Relaxed point defects in GaLiO2 (I41/amd)

Each is one defect in a periodic cell, named by the atoms that it adds and removes. Nearby atoms may have rearranged, and its site needn't be the most stable one. Unless it was free, the lattice is the bulk crystal's, which may come from another functional.

One interstitial H atom (Ga24HLi24O48, charge +1), loosely relaxed in r2SCAN+rVV10:
97
Lattice="6.029 6.029 4.2299 6.029 -6.029 -4.2299 -4.0193 4.0193 -8.4598" pbc="T T T"
Ga 2.03 0.119 -10.565
O 0.016 -0.017 -10.428
O 4.014 0 -10.406
O 2.018 0.01 -8.628
Ga 0.004 0.01 -8.47
Ga 4.028 0.008 -8.454
Li -2.008 2.017 -8.46
Li 6.032 2.004 -8.474
Li 2.003 2.024 -8.396
O 4.031 -2.007 -8.284
O -0.006 2.016 -8.302
O 4.022 2.018 -8.301
Li 2.083 -2.009 -8.12
Li 5.865 4.025 -6.624
O 4.022 -4.021 -6.505
O 4.029 0.006 -6.506
O -0.004 4.023 -6.507
O 3.989 4.029 -6.531
Li 6.029 -0.002 -6.366
Ga -0.002 2.006 -6.35
Ga 4.016 2.009 -6.351
O 8.004 4.024 -6.355
Ga 4.015 6.046 -6.356
Ga 4.056 -2.009 -6.331
Li 2.011 0.016 -6.29
Ga 8.061 1.895 -6.341
Li -1.979 4.023 -6.272
Li 2.001 4.025 -6.332
Ga -0.002 6.038 -6.349
O 2.023 -2.006 -6.181
O 6.041 -2.018 -6.182
O 2.007 2.011 -6.192
O 6.048 2.041 -6.202
O 2.009 6.046 -6.188
H 7.37 4.02 -5.619
O 4.036 -2.01 -4.39
O -0.002 2.009 -4.4
O 4.027 2.025 -4.409
O 8.044 2.015 -4.401
O 0.01 6.037 -4.398
O 4.023 6.029 -4.408
Li 4.026 4.023 -4.252
Li 4.024 -4.005 -4.233
Ga 2.017 -2.002 -4.231
Ga 6.045 -1.992 -4.243
Li -0.001 0.001 -4.221
Li 4.025 0.009 -4.24
Li 8.038 -0.006 -4.182
Ga -2.003 2.007 -4.227
Ga 2.013 2.015 -4.24
Ga 6.031 2.018 -4.246
Li 0.009 4.022 -4.239
Ga 2.014 6.018 -4.25
O 2.017 0.004 -4.084
O 6.03 0.017 -4.078
O 2.014 4.017 -4.081
O 6.105 4.028 -4.106
O 6.034 -4.061 -4.031
O 2.015 8.087 -4.035
O 2.013 -2.002 -2.282
O 6.033 -1.977 -2.297
O 2.011 2.006 -2.288
O 6.032 2.023 -2.292
O 2.014 6.002 -2.301
O 6.03 6.021 -2.29
Li 0.006 2.011 -2.178
Li 4.012 -1.991 -2.125
Li 8.052 -1.994 -2.109
Ga 2.015 0.007 -2.126
Ga 6.01 0.022 -2.126
Ga 10.035 0.003 -2.129
Li 4.019 2.014 -2.121
Li 8.042 2.004 -2.071
Ga 2.022 4.003 -2.125
Ga 6.024 4.021 -2.116
Li 4.036 6.015 -2.113
O 8.036 0.008 -1.959
O 4.031 4.017 -1.965
O 4.012 8.044 -1.953
O 4.003 0.01 -1.947
O 6.019 0.01 -0.177
O 10.063 0.005 -0.153
O 2.01 4.015 -0.173
O 6.032 4.021 -0.166
O 1.972 0.004 -0.147
Ga 4.01 0.005 0.002
Ga 7.996 0.004 -0.023
Li 2.01 2.008 0.002
Li 6.02 2.017 0.008
Ga 4.016 4.019 -0.006
O 4.012 2.012 0.163
O 8.042 2.015 0.152
O 4.012 6.029 0.15
O 4.018 4.029 1.95
Li 6.027 4.022 2.052
O 6.022 6.032 2.231
Ga 6.021 6.032 4.151

One interstitial H atom (Ga24HLi24O48, charge -1), loosely relaxed in r2SCAN+rVV10:
97
Lattice="6.029 6.029 4.2299 6.029 -6.029 -4.2299 -4.0193 4.0193 -8.4598" pbc="T T T"
O 2.036 -2.005 -10.737
Ga 2.055 -0.003 -10.547
O 0.023 -0.01 -10.41
O 4.04 0.006 -10.37
O 2.029 0.001 -8.6
Li 6.017 1.964 -8.571
Ga 4.027 -4 -8.451
Ga 0.017 -0.002 -8.456
Li 1.977 2.024 -8.477
Ga 8.036 4.011 -8.455
Li 2.025 -1.993 -8.424
Ga 4.091 0.001 -8.398
O 3.852 2.179 -8.402
O 4.038 -1.982 -8.26
O -0.009 1.986 -8.322
H 5.162 0.797 -7.495
O -0.008 3.982 -6.585
O 4.033 -4.003 -6.497
O 4.041 4.02 -6.499
Ga 4.053 1.925 -6.421
Ga 0.004 2.015 -6.355
Li 2.034 4.009 -6.386
Li 6.037 4.022 -6.365
Ga 0.029 5.993 -6.431
Ga 4.048 6.021 -6.359
Ga 3.992 -1.998 -6.297
Li 1.947 -0.006 -6.302
Ga 8.036 2.005 -6.337
Li -1.998 4.031 -6.318
O 2.099 6.036 -6.292
O 6.024 -1.996 -6.169
O 3.785 -0.098 -6.206
Li 6.023 0.002 -6.191
O -2.013 2.017 -6.175
O 1.994 2.019 -6.192
O 6.081 2.097 -6.089
O 0.21 5.833 -4.621
O -0.001 2.023 -4.394
O 4.028 2.012 -4.415
O 8.067 2.022 -4.362
O 4.028 6.031 -4.398
O 4.02 -2.064 -4.331
Li 3.988 -0.004 -4.273
Li 4.034 4.003 -4.324
Ga 2.047 6.01 -4.285
Li 4.016 8.034 -4.253
Li 4.039 -4.03 -4.206
Ga 6.034 -2.019 -4.217
Li -0.011 0.015 -4.221
Li 8.041 0.016 -4.174
Ga 2.046 2.01 -4.248
Ga 6.019 2.041 -4.199
Li 0.037 3.998 -4.22
O 6.052 -4.022 -4.052
O 6.031 0.003 -4.073
O 2.067 3.987 -4.061
O 2.003 8.038 -4.072
O 1.967 -0.001 -4.047
O 6.032 4.046 -4.034
O 2.018 -2.007 -2.275
O 6.031 -2.002 -2.275
O 2.008 2.012 -2.276
O 6.004 2.014 -2.275
O 2.003 6.033 -2.298
O 6.012 6.041 -2.262
Li 4.024 -2.02 -2.168
Ga 1.995 0.002 -2.123
Ga 6.022 0.007 -2.125
Ga 10.043 0.015 -2.107
Li 0.004 2.022 -2.125
Li 4.008 2.016 -2.101
Li 8.033 2.017 -2.138
Ga 2.014 4.033 -2.125
Ga 6.009 4.026 -2.093
Li 4.011 6.037 -2.124
Li 8.025 -2 -1.986
O 4.004 -0.003 -1.981
O 8.037 0.046 -1.985
O 4.019 4.033 -1.934
O 7.991 3.971 -1.931
O 2.006 -0.002 -0.179
O 10.054 -0.005 -0.162
O 5.98 0.061 -0.19
O 2.007 4.031 -0.173
O 6.013 4.026 -0.141
Ga 4.008 -0.022 -0.044
Ga 8.012 0.042 -0.004
Li 2.004 2.016 -0.037
Li 6.03 2.025 0.023
Ga 4 4.041 0.011
Ga 8.035 4.019 0.007
O 3.995 2.025 0.124
O 8.064 2.01 0.143
O 4.021 6.041 0.171
O 4.014 4.025 1.96
Li 6.036 4.012 2.086
O 6.02 6.034 2.281

One interstitial H atom (Ga24HLi24O48, atomic moments summing to 0.7 μB), loosely relaxed in r2SCAN+rVV10:
97
Lattice="6.029 6.029 4.2299 6.029 -6.029 -4.2299 -4.0193 4.0193 -8.4598" pbc="T T T"
Ga 2.006 -0.016 -10.568
O 3.998 -0.004 -10.437
Li 6.03 2.05 -8.755
O 2.012 -0.006 -8.618
Ga 4.007 -4.007 -8.47
Ga 4.041 -0.004 -8.467
Ga 4.014 4.011 -8.463
Li 2.005 -2.004 -8.44
Li 2.009 1.994 -8.447
O 4.01 -2.009 -8.291
O -0.009 1.989 -8.314
O 4.018 2.005 -8.305
H 5.983 1.014 -7.403
O -0.009 3.992 -6.56
O 4.018 -4.012 -6.51
O -0.009 0.019 -6.492
O 4.021 0.003 -6.497
O 4.012 4.018 -6.518
O 8.033 4.016 -6.517
Ga -0.009 2.01 -6.352
Li -2.021 4.013 -6.361
Li 2.007 4.011 -6.365
Li 6.021 4.042 -6.358
Ga -0.007 5.99 -6.428
Ga 4.013 -2.002 -6.344
Li 2.012 0.011 -6.346
Ga 4.04 2.013 -6.332
Ga 8 2.011 -6.336
Ga 4.007 6.02 -6.35
O 2.004 -2.004 -6.171
O 6.021 -2.01 -6.164
O 2.01 2.011 -6.185
O 2.016 6.026 -6.214
O 6.021 6.021 -6.179
Li 6.027 -0.047 -6.063
O 6.021 2.131 -6.022
O -0.004 5.908 -4.553
O 4.016 -2.01 -4.389
O -0.008 2.016 -4.398
O 3.999 2.011 -4.363
O 8.047 2.011 -4.366
O 4 6.026 -4.394
Ga 6.018 -2.037 -4.214
Li -0.006 0.014 -4.241
Li 4.002 0.007 -4.192
Li 8.039 0.01 -4.188
Ga 2.008 2.014 -4.232
Li -0.007 3.995 -4.221
Li 4.008 4.025 -4.205
Ga 1.974 6.025 -4.245
Ga 6.02 6.026 -4.225
Li 4.001 8.026 -4.231
Ga 2.002 10.039 -4.235
O 6.016 -4.027 -4.067
O 1.997 -0.001 -4.069
O 6.023 0.004 -4.056
Ga 6.022 2.048 -4.149
O 2.003 4.018 -4.061
O 1.987 8.035 -4.075
O 6.021 4.046 -4.015
O 6.019 -2.018 -2.274
O 1.996 2.011 -2.272
O 1.986 6.032 -2.276
O 6.023 2.011 -2.234
Li 4.01 -2.025 -2.111
Li 8.022 -2.023 -2.143
Ga 1.991 -0.002 -2.124
Ga 6.024 -0.015 -2.109
Ga 10.045 0.026 -2.136
Li -0.007 2.012 -2.118
Li 4.002 2.012 -2.088
Li 8.04 2.016 -2.092
Ga 1.997 4.024 -2.114
Ga 6.024 4.049 -2.089
Li 3.999 6.043 -2.127
O 4.011 -0.009 -1.968
O 8.033 -0.004 -1.962
O 3.999 8.041 -1.959
O 4.009 4.031 -1.948
O 2.003 -0.009 -0.178
O 6.024 -0.012 -0.17
O 10.041 -0.002 -0.186
O 2 4.021 -0.157
O 6.019 4.024 -0.149
Ga 4.011 -0.031 -0.029
Li 1.993 2.001 -0.027
Li 6.03 2.003 -0.033
Li 10.041 2.003 -0.005
Ga 4.005 4.03 -0.007
Ga 8.041 4.015 0.004
O 4.009 2.006 0.117
O 8.039 2.006 0.151
O 4.014 6.034 0.155
O 4.009 4.014 1.94
O 8.036 4.016 1.949
Li 6.031 4.01 2.057
O 6.017 6.025 2.27

One interstitial H atom (Ga24HLi24O48, charge +1), relaxed in HSE06:
97
Lattice="6.029 6.029 4.2299 6.029 -6.029 -4.2299 -4.0193 4.0193 -8.4598" pbc="T T T"
Ga 2.028 0.12 -10.564
O 0.013 -0.013 -10.415
O 4.014 0.004 -10.395
O 2.015 0.015 -8.635
Ga 0.002 0.004 -8.471
Ga 4.023 0.008 -8.455
Li -2.009 2.018 -8.459
Li 6.033 2.005 -8.471
Ga -0.011 4.024 -8.454
Li 2.002 2.024 -8.392
O 4.032 -2.006 -8.273
O -0.006 2.016 -8.29
O 4.021 2.019 -8.292
Li 2.08 -2.007 -8.119
Li 5.866 4.025 -6.622
O 4.024 -4.022 -6.516
O 4.03 0.004 -6.517
O -0.003 4.024 -6.517
O 3.99 4.028 -6.542
Li 6.027 -0.002 -6.366
Ga 4.02 2.007 -6.351
O 8.012 4.026 -6.358
Ga 4.016 6.047 -6.356
Ga 4.055 -2.011 -6.332
Li 2.011 0.014 -6.292
Ga 8.062 1.898 -6.339
Ga -0.002 2.004 -6.35
Li -1.975 4.023 -6.268
Li 2.001 4.024 -6.332
Ga -0.004 6.039 -6.349
O 2.021 -2.007 -6.175
O 6.04 -2.018 -6.175
O -2.014 2.013 -6.172
O 2.009 2.01 -6.184
O 6.048 2.036 -6.189
O 2.007 6.047 -6.181
H 7.378 4.02 -5.619
O 4.036 -2.01 -4.401
O 0.001 2.009 -4.409
O 4.03 2.025 -4.418
O 8.047 2.009 -4.408
O 0.009 6.038 -4.408
O 4.018 6.031 -4.419
Li 4.026 4.023 -4.253
Ga 2.014 6.016 -4.255
Li 4.025 -4.006 -4.233
Ga 2.015 -2.004 -4.237
Ga 6.043 -1.989 -4.247
Li 0 0 -4.221
Li 4.026 0.009 -4.245
Li 8.039 -0.006 -4.178
Ga -2.005 2.005 -4.228
Ga 2.016 2.013 -4.244
Ga 6.035 2.021 -4.246
Li 0.008 4.021 -4.242
O 2.021 0.001 -4.076
O 6.031 0.013 -4.066
O 2.013 4.016 -4.071
O 6.094 4.025 -4.081
O 6.035 -4.065 -4.019
O 2.016 8.093 -4.023
O 2.014 -2.001 -2.298
O 6.034 -1.977 -2.311
O 2.011 2.007 -2.302
O 6.03 2.022 -2.301
O 2.015 6.005 -2.315
O 6.03 6.022 -2.3
Li 0.006 2.01 -2.183
Li 4.01 -1.993 -2.125
Li 8.055 -1.992 -2.106
Ga 2.016 0.005 -2.128
Ga 6.01 0.026 -2.126
Ga 10.038 0.004 -2.126
Li 4.019 2.014 -2.121
Li 8.041 2.004 -2.071
Ga 2.021 4.002 -2.127
Ga 6.019 4.022 -2.114
Li 4.038 6.014 -2.112
O 4.024 4.017 -1.952
O 4.004 0.008 -1.934
O 8.041 0.007 -1.946
O 1.972 0.005 -0.162
O 6.016 0.009 -0.19
O 10.065 0.004 -0.16
O 2.007 4.016 -0.184
O 6.031 4.021 -0.176
Ga 7.991 0.004 -0.02
Li 2.009 2.007 0.004
Li 6.019 2.018 0.006
Ga 4.017 4.021 -0.005
O 4.011 2.013 0.174
O 8.041 2.014 0.16
O 4.011 6.027 0.161
O 4.018 4.029 1.939
Li 6.028 4.023 2.047
O 6.024 6.032 2.237
Ga 6.023 6.033 4.15

One interstitial H atom (Ga24HLi24O48, atomic moments summing to 0.8 μB), loosely relaxed in HSE06:
97
Lattice="6.029 6.029 4.2299 6.029 -6.029 -4.2299 -4.0193 4.0193 -8.4598" pbc="T T T"
O 2.034 -1.674 -10.867
Ga 1.998 0.188 -10.581
O -0.02 0.052 -10.402
O 4.031 0.061 -10.396
O 2 0.042 -8.629
Ga 0.002 0.012 -8.466
Ga 3.999 0.016 -8.465
Li 1.997 2.039 -8.373
Li 6.04 2.015 -8.409
O 3.988 -2.012 -8.307
O -0.011 2.028 -8.28
O 4.012 2.028 -8.284
O 4.039 -4.012 -6.502
O 3.992 -0.01 -6.532
O -0.013 4.037 -6.512
O 4.016 4.037 -6.516
Ga 4.019 -2.011 -6.351
Li 5.981 -0.023 -6.407
Li 2 4.029 -6.351
Li 5.988 4.05 -6.394
Ga 4.024 6.055 -6.353
Li 1.998 0.009 -6.329
Ga 8.045 1.758 -6.298
Ga -0.007 2.009 -6.335
Ga 4.008 2.008 -6.335
Li -1.988 4.051 -6.33
Ga -0.014 6.054 -6.342
O 6.021 -1.981 -6.211
O -1.971 1.976 -6.157
O 2.003 2.018 -6.185
O 5.966 1.973 -6.169
O 2.005 6.032 -6.2
H 7.991 3.51 -6.026
O 4.001 -1.984 -4.414
O 0.006 2.016 -4.392
O 3.999 2.014 -4.388
O 0 6.031 -4.396
O 4.013 6.03 -4.408
Li 4.031 -3.995 -4.261
Ga 6.024 -1.971 -4.267
Li 4.022 4.017 -4.262
Ga 2.01 6.012 -4.276
Li -0.001 0.004 -4.207
Li 4.008 0.01 -4.24
O 8.037 1.899 -4.222
Ga 2 2.016 -4.236
Ga 6.035 2.005 -4.234
Ga 10.038 2 -4.219
Li -0.009 4.02 -4.224
Li 4.005 8.045 -4.195
O 6.025 -3.933 -4.12
O 2.004 0.008 -4.07
Li 8.036 -0.035 -4.06
O 2.01 4.015 -4.079
O 6.045 4.015 -4.074
O 2.012 8.041 -4.085
O 6.006 0.001 -4.048
Li 8.032 4.023 -3.997
O 1.998 -1.992 -2.301
O 6.021 -1.945 -2.296
O 2.005 2.015 -2.29
O 6 2.015 -2.28
O 2.014 5.953 -2.326
O 6.036 6.016 -2.301
Li 3.988 -1.972 -2.116
Li 8.059 -1.981 -2.066
Ga 2.013 0.008 -2.126
Ga 6.008 0.035 -2.103
Ga 10.052 0.007 -2.11
Li -0.001 2.03 -2.08
Li 4.01 2.016 -2.134
Li 8.035 1.995 -2.146
Ga 2.012 3.992 -2.124
Ga 6.011 4.013 -2.117
Li 4.061 5.995 -2.128
O 0.002 0.009 -1.971
O 8.029 4.017 -1.96
O 4.005 0.013 -1.932
O 8.039 -0.002 -1.929
O 4.019 4.017 -1.947
O 1.995 0.016 -0.179
O 6.019 0.016 -0.164
O 10.061 0.011 -0.163
O 2.01 4.041 -0.182
O 6.03 4.023 -0.18
Ga 0.006 -0.004 -0.06
Ga 4.005 0.016 0.01
Ga 8.03 0.013 0.006
Li 1.991 2.035 0.012
Li 6.021 2.02 0.02
Ga 4.017 4.027 -0.002
Ga 8.03 4.025 -0.014
O 4.007 2.023 0.175
O 8.04 2.018 0.165
O 4.033 6.021 0.182
O 4.027 4.036 1.943
Li 6.027 4.022 2.122

One interstitial H atom (Ga24HLi24O48, charge -1), loosely relaxed in HSE06:
97
Lattice="6.029 6.029 4.2299 6.029 -6.029 -4.2299 -4.0193 4.0193 -8.4598" pbc="T T T"
Ga 1.98 -0.004 -10.623
O 0.013 0.005 -10.406
O 4.022 -0.024 -10.443
O 1.997 -0.003 -8.667
Ga 3.887 -0.099 -8.569
Ga 0.012 0.007 -8.451
Li 5.985 1.884 -8.464
Li -1.98 2.024 -8.512
Li 1.995 2.048 -8.491
Ga 4.018 -3.99 -8.44
Ga 4.015 4.041 -8.431
O 0.01 2.003 -8.295
O 3.919 2.157 -8.305
O 3.977 -2.019 -8.234
H 4.945 0.345 -7.62
O 0.008 4.009 -6.577
O 4.018 -4.001 -6.497
O -0.006 0.014 -6.504
Li -2.002 4.01 -6.485
O 4.049 4.047 -6.483
O 8.031 4.021 -6.533
Ga 3.993 1.862 -6.376
Ga 8.046 1.988 -6.357
Li 2.048 4.028 -6.368
Li 6.013 3.991 -6.396
Ga 0.055 6.014 -6.41
Ga 4.071 6.026 -6.387
Ga 3.993 -1.924 -6.284
Ga 0.007 2.031 -6.335
O 2.144 6.049 -6.337
O 6.019 -1.973 -6.178
Li 6 -0.006 -6.217
O -2.002 2.03 -6.157
O 1.991 2.031 -6.152
O 6.019 1.991 -6.178
Li 1.95 0 -6.146
O 3.811 -0.036 -6.003
O 0.322 5.946 -4.613
O -0.006 2.047 -4.385
O 8.028 2.015 -4.42
O 4.031 2.053 -4.375
Li 4.045 4 -4.384
O 4.053 6.049 -4.412
Li 4.032 -4.021 -4.305
O 4.027 -2.069 -4.322
Ga 2.124 6.031 -4.297
Ga 2.012 -1.997 -4.211
Ga 6.035 -1.998 -4.227
Li -0.019 0.023 -4.183
Li 3.994 0.011 -4.161
Li 8.045 0.019 -4.169
Ga 2.035 2.036 -4.214
Ga 6.007 2.024 -4.236
Li 7.999 3.979 -4.21
Li 0.033 4.086 -4.174
Ga 1.993 10.028 -4.241
O 6.039 -4.017 -4.087
O 2.058 8.057 -4.063
O 1.947 0.02 -4.012
O 6.044 0.004 -4.044
O 2.083 3.996 -4.048
O 6.035 4.037 -4.047
O 2.035 -1.994 -2.279
O 6.044 -2.01 -2.284
O 2.01 2.027 -2.257
O 6.026 2.021 -2.301
O 2.048 6.036 -2.31
Li 4.031 -2.001 -2.182
Ga 1.995 0.018 -2.103
Ga 6.045 0.025 -2.117
Ga 10.037 0.014 -2.107
Li -0.007 2.043 -2.127
Li 4.024 2.033 -2.123
Ga 6.016 4.021 -2.099
Ga 2.032 4.057 -2.126
Li 4.033 6.045 -2.1
Li 8.039 -2.002 -2.014
O 4.017 0.011 -1.966
O 8.039 0.026 -1.955
Li 8.042 2.025 -2.044
O -0.007 0.006 -1.944
O 4.033 4.037 -1.913
O 8.002 4.004 -1.912
O 2.018 0.006 -0.17
O 6.003 0.047 -0.194
O 10.059 -0.01 -0.173
O 2.006 4.039 -0.189
Li 2.011 2.027 -0.064
O 6.026 4.032 -0.148
Ga 4.033 -0.001 -0.036
Ga 4.011 4.041 0.008
O 4.015 2.025 0.143
Li 6.049 2.028 0.084
O 8.082 2.01 0.119
O 4.019 6.052 0.183
O 4.01 4.029 1.933
Li 6.038 4.01 2.076
